Relaxed structures: Pm-3m MgAu(110) on P-62m Pt2Ge(10-11)

6 cells of MgAu(110) on 2 of Pt2Ge(10-11), with [001] along [1-210]; the film is strained by +3.1% and −1.3% in the plane and −1.2% along its normal. The learned potential PET-MAD placed the film on the substrate, for up to three pairs of terminations. DFT then relaxed up to 6 Å on each side of the interface, with the rest of the substrate held and the rest of the film rigid, and the same atoms of each slab alone.

The interface (30 Au, 24 Ge, 30 Mg and 48 Pt atoms), relaxed in r2SCAN+rVV10:
132
Lattice="6.7115 0 0 0 13.6194 0 0 0 35.84" pbc="T T F"
Pt 0.885 5.564 6.807
Pt 4.241 12.373 6.807
Ge 6.63 3.292 7.157
Ge 3.274 10.102 7.157
Pt 2.429 3.245 7.251
Ge 3.248 5.555 7.276
Pt 5.785 10.055 7.251
Ge 6.604 12.365 7.276
Ge 3.225 0.863 7.462
Ge 6.58 7.673 7.462
Pt 0.747 1.008 7.835
Pt 4.103 7.817 7.835
Pt 5.387 5.203 8.31
Pt 2.031 12.013 8.31
Pt 4.765 2.471 8.632
Pt 1.409 9.281 8.632
Pt 1.896 6.545 9.175
Pt 5.252 13.355 9.175
Pt 0.98 3.729 9.557
Pt 4.336 10.539 9.557
Pt 2.512 1.166 10.048
Pt 5.868 7.976 10.048
Ge 0.004 1.336 10.357
Ge 3.36 8.146 10.357
Ge 3.304 3.4 10.562
Ge 6.66 10.209 10.562
Ge 6.682 5.65 10.673
Pt 4.15 5.716 10.745
Pt 0.794 12.526 10.745
Ge 3.326 12.459 10.673
Pt 5.613 3.256 11.408
Pt 2.257 10.066 11.408
Pt 4.628 0.617 11.85
Pt 1.272 7.427 11.85
Pt 1.894 4.622 12.216
Pt 5.25 11.431 12.216
Pt 1.272 1.817 12.582
Pt 4.628 8.626 12.582
Pt 5.79 6.021 13.078
Ge 3.3 6.383 13.219
Pt 2.45 12.845 13.151
Ge 6.695 13.127 13.22
Ge 6.707 3.723 13.701
Ge 3.344 10.507 13.705
Ge 3.356 1.448 13.812
Pt 4.075 3.841 13.824
Pt 0.753 10.508 13.81
Ge 0.083 8.059 13.984
Pt 5.698 1.408 14.44
Pt 2.449 8.283 14.607
Pt 4.676 12.344 14.903
Pt 1.204 5.672 14.952
Pt 5.168 9.359 15.216
Pt 1.765 2.633 15.276
Pt 4.393 6.488 15.512
Pt 1.039 13.415 15.563
Pt 5.761 4.058 16.058
Pt 2.453 10.962 16.113
Ge 6.631 11.198 16.174
Ge 3.289 4.359 16.304
Ge 3.264 13.138 16.842
Ge 6.493 1.811 16.868
Pt 4.061 1.95 16.882
Ge 3.038 8.693 17.043
Ge 0.047 5.994 17.134
Pt 5.616 13.104 17.547
Pt 2.481 6.406 17.604
Pt 5.416 7.841 17.723
Pt 4.669 10.462 17.75
Pt 1.241 3.862 17.821
Pt 0.811 9.563 17.866
Pt 1.754 1.076 18.006
Mg 0.775 11.858 19.224
Mg 3.961 2.623 19.444
Mg 0.817 7.327 19.648
Mg 4.096 7.13 19.823
Mg 4.279 11.932 19.84
Au 5.918 4.878 19.877
Mg 0.847 2.63 20.046
Au 2.464 4.952 20.039
Au 2.65 9.676 19.956
Au 5.926 0.493 20.058
Au 5.771 9.473 20.08
Au 2.475 0.231 20.361
Au 5.702 2.656 22.016
Au 2.618 2.714 22.147
Mg 4.235 4.983 22.137
Au 2.442 7.148 22.096
Au 5.927 7.234 22.073
Mg 0.902 9.465 22.125
Au 5.961 11.667 22.095
Mg 0.779 4.906 22.207
Mg 4.151 9.445 22.23
Au 2.486 11.734 22.176
Mg 0.759 0.427 22.324
Mg 4.267 0.351 22.282
Au 2.513 0.402 24.452
Au 5.869 0.402 24.452
Mg 0.836 2.672 24.452
Mg 4.191 2.672 24.452
Au 2.513 4.942 24.452
Au 5.869 4.942 24.452
Mg 0.836 7.212 24.452
Mg 4.191 7.212 24.452
Au 2.513 9.482 24.452
Au 5.869 9.482 24.452
Mg 0.836 11.752 24.452
Mg 4.191 11.752 24.452
Mg 0.834 0.402 26.708
Mg 4.19 0.402 26.708
Au 2.51 2.671 26.715
Au 5.866 2.671 26.715
Mg 0.834 4.942 26.708
Mg 4.19 4.942 26.708
Au 2.51 7.21 26.715
Au 5.866 7.21 26.715
Mg 0.834 9.482 26.708
Mg 4.19 9.482 26.708
Au 2.51 11.75 26.715
Au 5.866 11.75 26.715
Au 2.515 0.399 28.86
Au 5.871 0.399 28.86
Au 2.515 4.939 28.86
Au 5.871 4.939 28.86
Au 2.515 9.478 28.86
Au 5.871 9.478 28.86
Mg 0.836 2.671 29.052
Mg 4.191 2.671 29.052
Mg 0.836 7.211 29.052
Mg 4.191 7.211 29.052
Mg 0.836 11.751 29.052
Mg 4.191 11.751 29.052

The strained slab of Pm-3m MgAu(110) alone (30 Au and 30 Mg atoms), relaxed in r2SCAN+rVV10:
60
Lattice="6.7115 0 0 0 13.6194 0 0 0 22.4" pbc="T T F"
Mg 0.794 2.687 6.587
Mg 4.15 2.689 6.585
Mg 0.795 7.223 6.585
Mg 4.15 7.233 6.587
Mg 0.794 11.774 6.586
Mg 4.15 11.761 6.587
Au 2.48 0.418 6.785
Au 5.821 0.418 6.786
Au 2.475 4.958 6.786
Au 5.825 4.958 6.786
Au 2.462 9.498 6.786
Au 5.839 9.498 6.785
Au 2.472 2.688 8.926
Au 5.827 2.688 8.926
Au 2.472 7.228 8.927
Au 5.828 7.227 8.926
Au 2.471 11.767 8.925
Au 5.828 11.768 8.927
Mg 0.795 0.418 8.961
Mg 4.15 0.417 8.966
Mg 0.794 4.957 8.962
Mg 4.15 4.958 8.964
Mg 0.794 9.497 8.967
Mg 4.151 9.498 8.959
Au 2.473 0.418 11.204
Au 5.828 0.418 11.204
Mg 0.795 2.688 11.204
Mg 4.151 2.688 11.204
Au 2.473 4.957 11.204
Au 5.828 4.957 11.204
Mg 0.795 7.227 11.204
Mg 4.151 7.227 11.204
Au 2.473 9.497 11.204
Au 5.828 9.497 11.204
Mg 0.795 11.767 11.204
Mg 4.151 11.767 11.204
Mg 0.794 0.417 13.461
Mg 4.149 0.417 13.461
Au 2.469 2.686 13.467
Au 5.825 2.686 13.467
Mg 0.794 4.957 13.461
Mg 4.149 4.957 13.461
Au 2.469 7.225 13.467
Au 5.825 7.225 13.467
Mg 0.794 9.497 13.461
Mg 4.149 9.497 13.461
Au 2.469 11.765 13.467
Au 5.825 11.765 13.467
Au 2.474 0.414 15.613
Au 5.83 0.414 15.613
Au 2.474 4.954 15.613
Au 5.83 4.954 15.613
Au 2.474 9.494 15.613
Au 5.83 9.494 15.613
Mg 0.795 2.687 15.804
Mg 4.151 2.687 15.804
Mg 0.795 7.226 15.804
Mg 4.151 7.226 15.804
Mg 0.795 11.766 15.804
Mg 4.151 11.766 15.804

The interface (30 Au, 24 Ge, 30 Mg and 48 Pt atoms), relaxed in r2SCAN+rVV10:
132
Lattice="6.7115 0 0 0 13.6194 0 0 0 35.84" pbc="T T F"
Ge 6.239 5.266 6.896
Ge 2.884 12.076 6.896
Pt 1.343 3.559 7.095
Pt 1.636 6.446 7.093
Pt 4.699 10.369 7.095
Pt 4.992 13.256 7.093
Ge 6.707 1.333 7.379
Ge 3.351 8.142 7.379
Pt 2.355 0.774 7.645
Pt 3.938 5.261 7.577
Pt 5.711 7.583 7.645
Pt 0.583 12.07 7.577
Ge 3.297 2.989 8.487
Pt 5.755 3.402 8.533
Ge 6.652 9.798 8.487
Pt 2.399 10.212 8.533
Pt 4.496 0.957 9.38
Pt 1.14 7.767 9.38
Pt 1.821 4.87 9.495
Pt 5.177 11.68 9.495
Pt 0.898 1.692 9.749
Pt 4.254 8.502 9.749
Pt 5.776 6.017 10.106
Pt 2.42 12.827 10.106
Ge 3.41 6.248 10.681
Ge 0.054 13.058 10.681
Pt 4.102 3.661 10.864
Ge 6.699 3.756 10.932
Pt 0.747 10.471 10.864
Ge 3.343 10.566 10.932
Ge 3.317 0.996 11.596
Ge 6.672 7.805 11.596
Pt 5.769 1.464 11.779
Pt 2.414 8.274 11.779
Pt 1.272 5.578 12.15
Pt 4.628 12.388 12.15
Pt 1.894 2.773 12.517
Pt 5.25 9.583 12.517
Pt 4.656 6.762 12.838
Pt 1.299 13.555 12.859
Pt 5.774 4.104 13.294
Pt 2.415 10.927 13.324
Ge 3.375 4.403 13.512
Ge 0.01 11.22 13.503
Ge 0.036 1.785 14.105
Pt 4.184 1.842 14.075
Ge 3.355 8.649 14.123
Pt 0.867 8.689 14.139
Ge 0.03 6.051 14.417
Ge 3.445 12.828 14.425
Pt 2.425 6.301 14.755
Pt 5.842 13.099 14.799
Pt 1.277 3.692 15.181
Pt 4.576 10.525 15.264
Pt 5.281 7.715 15.414
Pt 1.994 0.784 15.51
Pt 4.793 5.019 15.913
Pt 1.312 11.733 16.013
Pt 5.779 2.415 16.438
Ge 3.4 2.643 16.448
Ge 0.074 9.413 16.484
Pt 2.488 9.322 16.953
Ge 3.323 6.926 17.053
Ge 0.122 0.053 17.238
Pt 4.3 0.209 17.23
Ge 0.026 4.577 17.396
Pt 0.784 6.997 17.373
Ge 3.362 11.57 17.383
Pt 2.528 4.697 17.529
Pt 5.804 11.331 17.662
Pt 1.364 2.15 17.852
Pt 4.994 8.351 18.056
Mg 1.347 10.411 19.254
Mg 4.82 5.805 19.371
Mg 4.909 1.3 19.536
Au 6.537 3.494 19.838
Mg 1.544 5.742 19.77
Au 3.287 12.54 19.844
Au 3.144 3.402 19.912
Au 2.962 8.164 19.904
Mg 4.859 10.229 19.877
Mg 1.578 1.005 20.017
Au 0.081 8.008 19.996
Au 6.484 12.584 20.006
Au 6.461 1.121 22.009
Au 3.344 1.158 22.02
Mg 4.896 3.434 22.046
Au 3.26 5.664 21.99
Au 6.507 5.664 21.957
Mg 4.858 7.947 22.019
Au 3.13 10.243 22.01
Au 6.638 10.189 22.038
Mg 1.51 3.393 22.114
Mg 1.56 12.499 22.091
Mg 1.561 7.896 22.194
Mg 4.863 12.443 22.156
Mg 1.533 1.127 24.339
Mg 4.889 1.127 24.339
Au 3.211 3.397 24.339
Au 6.567 3.397 24.339
Mg 1.533 5.667 24.339
Mg 4.889 5.667 24.339
Au 3.211 7.936 24.339
Au 6.567 7.936 24.339
Mg 1.533 10.206 24.339
Mg 4.889 10.206 24.339
Au 3.211 12.476 24.339
Au 6.567 12.476 24.339
Au 3.208 1.125 26.602
Au 6.563 1.125 26.602
Mg 1.532 3.396 26.596
Mg 4.888 3.396 26.596
Au 3.208 5.665 26.602
Au 6.563 5.665 26.602
Mg 1.532 7.936 26.596
Mg 4.888 7.936 26.596
Au 3.208 10.204 26.602
Au 6.563 10.204 26.602
Mg 1.532 12.476 26.596
Mg 4.888 12.476 26.596
Au 3.213 3.393 28.748
Au 6.568 3.393 28.748
Au 3.213 7.933 28.748
Au 6.568 7.933 28.748
Au 3.213 12.473 28.748
Au 6.568 12.473 28.748
Mg 1.533 1.126 28.939
Mg 4.889 1.126 28.939
Mg 1.533 5.666 28.939
Mg 4.889 5.666 28.939
Mg 1.533 10.205 28.939
Mg 4.889 10.205 28.939
